Relaxed structures: Rh(001) on SrO-ended SrTiO3(001) (cubic perovskite structure)

The metal film is strained to fit the substrate, and the learned potential PET-MAD placed it. DFT then relaxed the substrate's upper half and the film's two nearest planes, with the rest of the film rigid.

The substrate's slab alone (36 O, 12 Sr and 12 Ti atoms), relaxed in r2SCAN+rVV10:
60
Lattice="7.7941 0 0 0 7.7941 0 0 0 28.9737" pbc="T T F"
O 3.851 1.911 5.501
O 7.748 1.911 5.501
O 1.906 3.857 5.5
O 5.803 3.857 5.5
O 3.851 5.808 5.501
O 7.748 5.808 5.501
O 1.906 7.754 5.5
O 5.803 7.754 5.5
Ti 1.996 1.997 5.595
Ti 5.893 1.997 5.595
Ti 1.996 5.894 5.595
Ti 5.893 5.894 5.595
Sr 0.013 0.015 7.338
Sr 3.911 0.015 7.338
Sr 0.013 3.912 7.338
Sr 3.911 3.912 7.338
O 1.937 1.939 7.431
O 5.834 1.939 7.431
O 1.937 5.836 7.431
O 5.834 5.836 7.431
O 1.948 0 9.405
O 5.846 0 9.405
O 0 1.949 9.405
Ti 1.948 1.949 9.405
O 3.897 1.949 9.405
Ti 5.846 1.949 9.405
O 1.948 3.897 9.405
O 5.846 3.897 9.405
O 0 5.846 9.405
Ti 1.948 5.846 9.405
O 3.897 5.846 9.405
Ti 5.846 5.846 9.405
O 1.948 1.948 11.322
O 5.845 1.948 11.322
Sr 3.896 3.896 11.27
Sr 7.793 3.896 11.27
O 1.948 5.845 11.322
O 5.845 5.845 11.322
Sr 3.896 7.793 11.27
Sr 7.793 7.793 11.269
O 1.948 -0.001 13.283
O 5.845 -0.001 13.283
Ti 1.948 1.948 13.334
O 3.896 1.948 13.283
Ti 5.845 1.948 13.334
O 7.793 1.948 13.283
O 1.948 3.897 13.283
O 5.845 3.897 13.283
Ti 1.948 5.845 13.334
O 3.896 5.845 13.283
Ti 5.845 5.845 13.334
O 7.793 5.845 13.283
Sr 3.896 3.896 15.027
Sr 7.793 3.896 15.027
Sr 3.896 7.793 15.027
Sr 7.793 7.793 15.027
O 1.948 1.948 15.232
O 5.845 1.948 15.232
O 1.948 5.846 15.232
O 5.845 5.846 15.232

The strained film alone (36 Rh atoms), relaxed in r2SCAN+rVV10:
36
Lattice="7.7941 0 0 0 7.7941 0 0 0 28.9737" pbc="T T F"
Rh 1.525 2.267 17.442
Rh 4.123 2.267 17.442
Rh 6.721 2.267 17.442
Rh 1.525 4.865 17.442
Rh 4.123 4.865 17.442
Rh 6.721 4.865 17.442
Rh 1.525 7.463 17.442
Rh 4.123 7.463 17.442
Rh 6.721 7.463 17.442
Rh 0.223 0.968 19.343
Rh 2.821 0.968 19.343
Rh 5.419 0.968 19.343
Rh 0.223 3.566 19.343
Rh 2.821 3.566 19.343
Rh 5.419 3.566 19.343
Rh 0.223 6.164 19.343
Rh 2.821 6.164 19.343
Rh 5.419 6.164 19.343
Rh 1.52 2.268 21.296
Rh 4.118 2.268 21.296
Rh 6.716 2.268 21.296
Rh 1.52 4.866 21.296
Rh 4.118 4.866 21.296
Rh 6.716 4.866 21.296
Rh 1.52 7.464 21.296
Rh 4.118 7.464 21.296
Rh 6.716 7.464 21.296
Rh 0.221 0.969 23.19
Rh 2.819 0.969 23.19
Rh 5.417 0.969 23.19
Rh 0.221 3.567 23.19
Rh 2.819 3.567 23.19
Rh 5.417 3.567 23.19
Rh 0.221 6.165 23.19
Rh 2.819 6.165 23.19
Rh 5.417 6.165 23.19
